Relaxed structures: amorphous Ti80Nb12Pb8 oxide

A learned potential made each cell by melting and quenching, and DFT then relaxed it at 0 K.

A cell of the glass, with its volume free (Nb4O67Pb3Ti27), relaxed in r2SCAN+rVV10:
101
Lattice="10.7805 0 0 0 10.7805 0 0 0 10.7805" pbc="T T T"
O 4.104 0.72 0.013
O 3.633 4.136 0.108
O 6.531 10.686 0.143
Ti 1.85 3.752 0.174
Ti 5.533 4.217 0.19
O 5.621 6.191 0.241
O 8.902 1.605 0.261
O 7.689 4.272 0.256
Nb 4.198 7.316 0.297
O 1.244 5.574 0.491
O 2.533 9.851 0.873
O 9.027 10.003 0.991
Ti 10.304 0.559 1.245
O 1.446 1.576 1.162
Ti 8.933 3.535 1.251
Pb 8.742 7.608 1.285
O 2.76 7.174 1.595
Ti 1.471 8.643 1.622
O 5.512 4.003 1.933
O 4.989 8.179 2.05
O 1.578 3.809 2.089
Pb 4.984 10.75 2.065
Ti 0.653 5.61 2.23
O 0.035 7.386 2.157
O 9.777 4.908 2.27
O 0.412 10.141 2.483
O 10.215 2.011 2.608
O 7.855 2.814 2.631
Ti 1.419 2.142 3.049
O 2.823 0.972 3.303
O 5.349 1.879 3.369
Ti 3.879 7.743 3.406
O 2.226 8.705 3.497
Ti 6.226 3.685 3.562
O 8.141 7.987 3.56
O 8.338 0.174 3.742
O 3.909 5.978 3.67
O 7.04 5.356 3.763
Ti 8.802 1.898 4.015
O 1.346 5.557 4.036
Ti 0.912 9.901 4.324
O 2.308 3.144 4.417
Ti 3.95 2.008 4.467
O 0.483 0.976 4.68
Ti 8.356 9.366 4.724
Ti 7.973 6.459 4.842
O 7.318 2.763 4.915
O 4.704 3.802 4.86
Ti 3.138 4.923 4.915
O 4.828 8.387 4.925
O 10.155 9.236 4.996
O 9.748 3.416 5.196
Ti 0.123 4.885 5.23
O 9.718 6.231 5.314
O 4.306 0.782 5.73
O 2.103 9.811 5.83
O 6.971 10.209 5.947
O 7.512 7.883 5.96
O 8.947 1.295 6.15
O 7.487 5.174 6.325
O 3.412 5.995 6.346
Ti 8.129 3.552 6.413
Ti 5.754 8.586 6.42
O 1.283 4.477 6.49
Ti 0.099 1.234 6.553
O 2.006 1.622 6.877
Nb 3.118 10.77 7.009
Ti 7.5 0.705 7.184
O 6.669 2.369 7.255
O 0.007 10.503 7.406
O 5.502 7.129 7.542
O 4.61 9.607 7.589
O 3.673 3.792 7.697
O 10.779 2.523 7.952
Ti 1.884 3.336 7.969
Ti 4.236 5.872 7.979
O 0.63 7.677 8.119
O 4.433 1.186 8.301
O 8.601 3.88 8.271
Ti 5.247 2.908 8.369
O 6.897 10.32 8.574
O 8.672 1.108 8.693
Pb 7.706 6.046 8.704
O 5.625 4.782 8.788
O 2.271 10.322 8.835
Nb 0.275 9.296 8.94
O 1.415 4.694 9.08
Ti 9.537 2.697 9.305
O 9.224 9.242 9.315
O 3.36 6.646 9.425
Nb 5.16 10.551 9.482
O 2.124 2.324 9.598
Ti 0.693 6.43 9.611
O 9.799 6.231 9.861
O 5.812 2.591 10.025
O 4.739 8.848 10.147
Ti 8.214 10.708 10.163
O 0.296 0.093 10.358
Ti 2.216 0.609 10.513
O 0.864 8.202 10.554
O 10.439 3.45 10.719

A cell of the glass, with its volume free (Nb4O67Pb3Ti27), relaxed in r2SCAN+rVV10:
101
Lattice="10.6068 0 0 0 10.6068 0 0 0 10.6068" pbc="T T T"
O 6.652 3.134 0.001
O 8.206 0.589 0.14
Ti 8.78 6.694 0.154
O 4.802 7.565 0.229
Ti 0.666 4.576 0.61
O 3.151 10.05 0.631
O 2.344 5.258 0.7
O 9.244 3.782 0.823
O 8.864 8.395 0.834
Ti 6.538 0.252 0.87
O 4.983 1.388 0.863
Ti 9.816 10.401 1.064
Ti 3.46 8.321 1.372
O 4.873 4.638 1.724
O 10.433 1.29 1.757
Ti 5.853 2.985 1.767
O 9.916 6.066 1.823
O 7.351 6.722 1.88
O 6.248 9.423 1.929
Ti 3.559 0.804 1.951
O 2.239 1.931 2.04
O 2.104 7.406 2.154
O 7.077 1.637 2.253
O 0.329 9.348 2.445
O 0.586 4.014 2.47
O 7.168 4.195 2.576
Ti 5.838 5.869 2.611
Ti 0.319 7.466 2.638
Ti 7.788 8.4 2.591
Nb 9.068 4.277 2.777
O 4.671 7.409 2.789
O 8.59 10.223 2.785
O 3.645 9.841 3.002
Ti 0.735 2.124 3.169
O 4.583 2.165 3.21
Pb 2.684 5.145 3.153
O 9.363 2.654 3.696
O 9.305 7.97 3.712
Ti 5.108 9.027 3.833
Ti 7.64 1.016 4.005
Ti 10.132 9.96 4.118
O 0.773 0.677 4.238
O 0.77 6.684 4.221
O 6.857 8.26 4.206
O 6.023 0.131 4.253
O 5.524 5.317 4.323
O 9.045 5.378 4.312
O 1.825 3.182 4.636
Ti 5.039 1.769 4.962
O 6.842 2.327 5.058
O 8.864 0.292 5.206
Nb 9.708 6.842 5.437
O 4.776 8.581 5.528
O 0.09 8.95 5.577
O 4.458 3.314 5.905
O 3.989 0.693 6.029
Ti 5.1 5.078 6.043
O 3.273 5.455 6.031
Ti 2.362 3.752 6.202
Ti 6.593 8.463 6.225
O 8.4 7.966 6.269
Pb 8.837 2.922 6.484
O 6.245 6.546 6.48
Pb 2.568 7.755 6.633
O 8.895 5.488 6.804
O 0.403 6.64 6.819
O 6.59 10.17 6.958
O 0.628 3.889 7.104
O 0.136 1.157 7.16
Ti 10.329 10.001 7.15
O 2.636 2.449 7.462
O 6.368 4.438 7.641
Ti 3.681 0.847 7.825
O 1.133 9.236 8
Nb 7.462 6.192 8.064
Nb 10.557 5.379 8.294
O 6.647 8.021 8.295
O 8.952 9.888 8.302
O 7.656 1.899 8.434
O 4.224 6.971 8.353
Ti 7.359 0.075 8.524
O 5.038 1.749 8.527
Ti 0.998 2.171 8.525
O 1.912 5.821 8.528
O 3.793 9.625 8.465
O 9.067 4.1 8.79
O 9.11 6.963 8.808
Ti 5.664 3.392 9.042
O 2.172 0.877 9.16
Ti 5.035 8.395 9.212
O 4.29 4.425 9.458
O 10.147 1.716 9.639
O 0.97 3.733 9.634
Ti 3.222 6.003 9.687
Ti 1.958 9.573 9.675
O 6.108 10.044 9.833
O 7.211 5.927 9.935
Ti 8.7 2.653 9.972
O 10.542 5.972 10.206
O 2.464 7.865 10.26
O 0.386 9.808 10.463

A cell of the glass, with its volume free (Nb4O66Pb2Ti27), relaxed in r2SCAN+rVV10:
99
Lattice="10.6368 0 0 0 10.6368 0 0 0 10.6368" pbc="T T T"
Pb 8.068 1.165 0.012
O 5.837 0.102 0.16
O 0.455 0.633 0.34
O 9.85 3.347 0.452
Ti 5.259 9.065 0.767
Ti 0.881 6.711 0.889
O 5.433 2.885 0.955
O 2.333 3.869 1.02
O 8.459 5.371 0.972
O 10.398 8.124 1.114
Ti 1.895 10.462 1.221
Ti 6.759 6.244 1.291
O 3.459 9.262 1.527
O 5.386 7.436 1.949
O 7.874 2.84 2.025
O 0.239 5.604 2.243
Nb 9.411 3.94 2.3
O 2.209 7.032 2.323
O 2.247 1.258 2.379
O 7.854 7.669 2.43
Ti 2.429 3.145 2.638
Ti 6.076 3.111 2.649
O 6.286 4.984 2.551
O 5.794 9.831 2.555
Ti 9.527 8.468 2.709
O 0.505 3.239 2.913
O 1.362 9.618 2.895
O 8.88 10.144 3.024
Ti 3.019 8.433 3.207
O 4.256 2.881 3.351
Ti 6.31 8.246 3.4
O 8.756 5.263 3.521
O 6.68 1.463 3.721
O 2.728 4.796 3.758
Ti 1.228 6.056 3.777
O 10.378 7.56 4.046
Ti 1.691 0.507 4.133
Ti 8.616 0.991 4.184
O 9.038 2.863 4.25
O 4.453 7.881 4.193
Ti 5.48 0.177 4.294
O 3.601 10.368 4.254
O 10.565 0.962 4.403
O 2.055 2.246 4.708
Ti 7.39 5.213 4.665
O 6.607 6.865 4.741
O 6.052 3.889 4.781
O 2.022 7.506 4.788
Ti 0.234 2.854 4.907
Ti 4.171 4.131 4.877
O 6.337 9.374 4.979
O 0.535 4.857 5.082
O 9.818 9.384 5.796
O 1.718 10.088 5.763
O 8.205 0.662 5.867
O 4.317 5.834 5.935
Nb 0.588 8.29 5.929
O 5.006 0.855 6.025
Ti 5.194 7.466 5.993
O 8.115 5.324 6.273
Ti 3.502 10.454 6.382
O 3.78 3.476 6.484
O 0.075 3.019 6.68
O 10.347 6.743 6.721
O 4.178 8.858 6.778
Ti 0.325 4.836 7.007
Pb 6.799 2.32 7.064
O 6.555 7.22 7.303
Ti 8.867 10.19 7.395
Ti 8.534 6.634 7.563
O 1.598 8.213 7.633
Ti 3.89 4.895 7.705
O 1.889 5.041 7.936
O 8.708 8.478 7.935
O 2.965 0.397 8.108
O 10.49 0.211 8.153
O 5.684 4.73 8.195
O 9.626 4.854 8.246
O 7.754 0.55 8.41
O 4.189 6.776 8.417
O 5.26 2.028 8.897
Nb 2.802 8.144 9.037
Ti 6.015 6.612 9.05
Nb 1.248 0.724 9.225
O 1.244 2.621 9.218
O 7.871 6.137 9.204
O 3.655 4.117 9.455
Ti 4.438 0.56 9.61
O 4.328 9.234 9.628
O 7.506 3.349 9.717
Ti 5.552 3.616 9.915
Ti 1.825 4.19 9.9
Ti 8.969 4.537 9.986
O 1.77 9.501 10.016
O 0.402 5.435 10.27
O 2.404 6.929 10.34
O 6.372 7.858 10.412
O 3.053 0.972 10.628
O 5.752 5.426 10.617

A cell of the glass, with its volume free (Nb4O67Pb3Ti27), relaxed in r2SCAN+rVV10:
101
Lattice="10.6916 0 0 0 10.6916 0 0 0 10.6916" pbc="T T T"
O 5.962 4.591 0.045
O 7.477 1.709 0.111
Nb 1.296 1.879 0.215
O 2.971 0.647 0.317
O 3.613 5.702 0.603
O 2.441 3.261 0.815
O 0.776 5.673 0.813
Ti 2.337 9.602 0.79
O 5.506 7.231 0.867
Ti 6.197 2.786 0.992
Ti 9.588 4.128 1.158
O 0.84 0.231 1.306
O 0.593 8.53 1.3
O 6.675 9.933 1.349
O 10.612 2.706 1.449
Ti 5.219 8.878 1.705
Ti 5.198 5.51 1.839
O 7.978 3.512 1.869
Ti 9.952 9.841 1.905
O 5.525 1.421 1.991
Nb 0.179 6.866 2.189
O 3.381 9.228 2.217
O 9.105 7.959 2.311
O 8.72 0.589 2.486
O 9.572 5.464 2.5
O 5.577 3.825 2.603
O 6.944 5.878 2.554
Ti 6.769 0.667 3.027
O 4.118 5.652 3.327
O 5.995 8.129 3.32
Ti 7.674 4.261 3.623
O 1.306 7.123 3.61
Ti 7.769 7.322 3.555
O 10.409 9.811 3.605
Pb 2.436 0.414 3.92
Nb 9.543 1.703 3.965
O 7.285 2.108 3.991
O 0.631 1.777 4.134
O 9.253 3.55 4.308
O 5.779 10.47 4.264
Ti 4.588 4.216 4.366
O 3.936 2.503 4.48
O 8.115 5.936 4.743
O 8.209 8.672 4.812
O 3.553 8.652 5.012
O 6.333 4.279 5.106
Ti 5.335 8.806 5.095
Ti 1.84 7.873 5.334
O 9.073 0.587 5.42
Ti 9.751 9.403 5.481
O 1.141 9.705 5.585
O 5.848 7.105 5.773
O 10.533 7.512 5.764
O 2.371 6.318 6.074
O 2.914 0.713 6.194
O 3.966 4.392 6.16
Ti 3.521 2.437 6.315
Ti 6.723 5.707 6.33
Pb 6.947 1.123 6.569
O 1.903 3.169 6.785
O 5.783 9.602 6.776
Ti 10.029 6.33 7.066
O 0.438 4.89 7.312
Ti 2.432 5.057 7.322
O 8.279 6.049 7.349
O 9.575 9.463 7.338
Ti 1.867 10.325 7.337
O 0.405 0.853 7.415
O 1.933 8.38 7.374
O 9.346 2.906 7.627
O 4.563 2.213 7.804
Nb 0.431 2.757 8.032
O 5.969 5.325 8.021
O 6.881 2.99 8.441
O 3.524 10.227 8.368
Ti 5.264 9.288 8.497
O 8.185 0.622 8.614
O 4.643 7.52 8.621
O 10.262 7.141 8.706
Ti 9.914 10.498 8.801
O 3.469 4.31 8.904
O 2.135 6.191 8.916
Ti 1.204 7.88 8.947
Ti 5.276 3.874 9.009
O 2.131 1.752 9.057
Ti 8.357 2.533 9.285
O 0.962 9.774 9.252
O 5.677 0.267 9.357
Ti 3.961 1.124 9.383
O 6.918 8.838 9.369
Pb 7.56 6.351 9.636
O 10.312 1.612 9.672
O 0.814 3.737 9.665
O 8.862 4.169 10.164
Ti 4.012 7.292 10.257
Ti 7.35 10.397 10.258
O 4.874 2.473 10.36
Ti 2.193 4.798 10.474
O 2.298 7.979 10.501
O 9.166 9.946 10.564
O 4.356 9.143 10.666

A cell of the glass, with its volume free (Nb4O67Pb3Ti27), relaxed in r2SCAN+rVV10:
101
Lattice="10.7249 0 0 0 10.7249 0 0 0 10.7249" pbc="T T T"
Ti 1.306 10.393 0.103
O 8.576 1.82 0.178
O 5.179 5.156 0.153
O 3.386 10.562 0.205
O 1.648 1.689 0.301
O 7.214 6.782 0.332
Ti 8.555 7.954 0.264
O 9.976 4.002 0.478
O 4.749 7.992 0.454
O 1.575 8.62 0.65
Ti 3.493 1.561 0.747
O 5.981 10.381 0.944
O 9.992 7.174 1.028
Nb 0.789 3.325 1.119
Ti 9.332 0.553 1.22
O 2.664 4.125 1.315
O 8.41 9.496 1.323
Ti 3.104 7.744 1.385
Pb 7.053 3.171 1.625
Ti 5.899 6.558 1.659
O 4.945 2.181 1.775
O 0.293 10.112 2.034
O 10.615 1.819 2.062
Ti 0.253 8.086 2.191
O 3.991 6.252 2.28
O 2.752 1.132 2.522
O 3.546 9.071 2.519
Ti 6.817 9.889 2.522
O 7.891 0.905 2.573
O 1.627 6.975 2.631
O 6.508 8.077 2.56
O 6.57 5.29 2.813
O 0.824 4.25 2.918
Ti 2.665 5.072 3.078
Nb 1.086 0.563 3.451
O 5.344 0.082 3.583
Ti 4.541 2.106 3.614
O 3.616 3.671 3.68
O 9.85 7.927 3.73
O 9.181 2.843 4.199
O 6.098 2.889 4.22
Nb 3.864 9.81 4.243
Ti 8.603 1.051 4.35
O 7.74 9.749 4.26
O 1.902 9.787 4.279
O 10.15 0.216 4.389
O 1.222 2.165 4.457
Ti 10.675 3.749 4.646
O 4.634 8.079 4.551
Ti 6.599 4.709 4.706
Ti 8.33 8.124 4.762
O 3.514 1.161 4.977
O 2.384 5.455 4.954
O 7.111 6.67 5.011
O 10.19 5.309 5.248
O 5.087 5.255 5.565
Pb 0.704 7.138 5.58
Ti 5.454 7.22 5.852
O 8.064 1.099 6.051
O 7.558 4.021 6.065
Ti 2.206 1.873 6.163
O 3.848 9.746 6.328
O 1.155 0.29 6.492
O 0.742 3.218 6.489
Ti 3.333 5.095 6.505
O 8.864 8.2 6.493
O 6.3 8.759 6.592
O 5.623 1.129 6.893
Ti 7.102 2.434 6.888
O 3.39 3.284 6.873
O 3.908 6.96 6.889
Ti 2.269 9.971 7.515
Ti 5.298 10.131 7.537
O 1.781 5.59 7.555
O 1.652 8.192 7.74
O 3.031 1.075 7.755
Ti 7.605 8.017 7.962
Pb 9.849 0.356 8.115
O 5.81 3.46 8.076
O 6.679 6.441 8.058
Nb 0.574 4.123 8.226
O 8.1 2.185 8.345
Ti 4.46 2.114 8.351
Ti 2.998 7.274 8.531
O 9.674 4.804 8.575
O 4.08 5.265 8.628
O 3.87 8.96 8.71
O 10.608 2.419 8.9
O 6.474 9.235 8.97
Ti 6.029 5.031 9.131
O 1.384 10.343 9.065
O 5.112 0.535 9.164
O 8.905 8.172 9.223
Ti 8.934 3.233 9.654
O 1.56 4.146 9.882
O 3.922 2.786 9.995
O 7.417 4.207 9.994
O 2.726 6.589 10.317
Ti 5.078 9.649 10.343
Ti 3.367 4.833 10.357
O 10.184 10.603 10.458

A cell of the glass, with its volume free (Nb4O66Pb2Ti27), relaxed in r2SCAN+rVV10:
99
Lattice="10.4282 0 0 0 10.4282 0 0 0 10.4282" pbc="T T T"
O 0.314 4.21 0.093
Ti 2.402 4.057 0.386
O 6.699 1.898 0.508
O 1.2 8.048 0.519
O 5.929 6.688 0.575
O 1.999 2.323 0.734
O 9.88 1.834 0.778
O 4.268 3.793 0.755
O 3.941 8.327 1.065
O 2.143 10.355 1.096
Ti 2.531 7.02 1.184
Ti 8.002 8.99 1.27
O 4.353 0.995 1.399
O 8.461 5.234 1.433
O 1.679 5.361 1.658
O 8.084 0.515 1.826
Ti 10.24 4.837 1.818
O 6.092 9.487 1.752
Ti 0.913 9.162 1.98
Ti 6.11 0.887 2.092
O 9.591 9.023 2.205
Ti 2.719 1.328 2.397
O 4 6.126 2.355
Nb 5.372 7.588 2.448
O 7.438 7.714 2.525
Ti 9.682 1.576 2.569
O 6.209 3.148 2.649
O 0.758 0.673 2.944
O 10.203 3.393 2.932
Ti 4.851 4.424 2.872
O 1.797 7.904 2.918
O 3.227 3.087 3.127
O 9.987 6.235 3.134
O 6.225 5.793 3.151
Ti 8.065 6.216 3.583
O 3.304 0.404 3.759
O 5.962 0.995 3.975
O 4.863 8.335 4.035
O 8.49 1.832 4.075
Ti 7.092 2.946 4.297
O 1.49 4.761 4.298
Ti 1.153 6.695 4.318
O 8.276 4.43 4.372
O 4.985 4.179 4.712
O 2.974 6.643 4.79
Ti 2.657 3.456 4.945
Ti 10.208 4.099 5.045
O 7.896 7.173 5.095
Ti 4.472 0.61 5.226
Pb 7.762 9.896 5.227
O 1.128 2.618 5.336
O 0.786 8.094 5.466
O 10.367 5.826 5.676
O 3.863 2.13 5.852
Nb 3.765 7.896 5.893
O 3.332 9.701 6.025
O 6.784 2.751 6.151
O 5.774 0.058 6.525
O 3.191 4.527 6.511
O 5.469 7.573 6.497
O 9.108 0.825 6.592
O 6.756 5.201 6.724
Pb 1.121 0.396 6.753
O 9.642 3.592 6.784
Nb 5.193 4.134 6.763
Ti 7.25 6.949 6.874
Ti 0.384 7.217 7.094
Ti 8.321 2.257 7.249
O 2.578 7.281 7.353
O 7.555 9.041 7.538
O 9.011 7.134 7.611
O 0.23 8.828 7.999
Ti 2.745 5.505 8.098
O 0.827 5.585 8.051
O 4.647 5.6 8.126
O 5.022 3.003 8.195
Ti 6.12 10.192 8.312
O 7.184 1.272 8.457
O 0.835 2.055 8.582
Ti 0.039 3.903 8.71
O 6.722 6.845 8.758
Ti 8.951 8.758 8.828
O 8.929 2.655 9.018
O 2.363 3.914 9.027
O 8.959 5.097 9.058
O 4.797 8.81 9.072
O 2.368 10.427 9.138
O 4.886 0.806 9.424
Ti 4.975 6.997 9.501
O 9.819 10.368 9.736
O 6.546 4.242 9.922
O 7.473 9.805 9.939
Ti 1.026 1.008 10.012
Ti 5.373 2.825 10.017
O 3.157 6.219 9.983
Ti 8.329 1.201 10.149
Nb 7.681 5.714 10.135
Ti 3.754 10.049 10.275
O 8.676 7.688 10.382
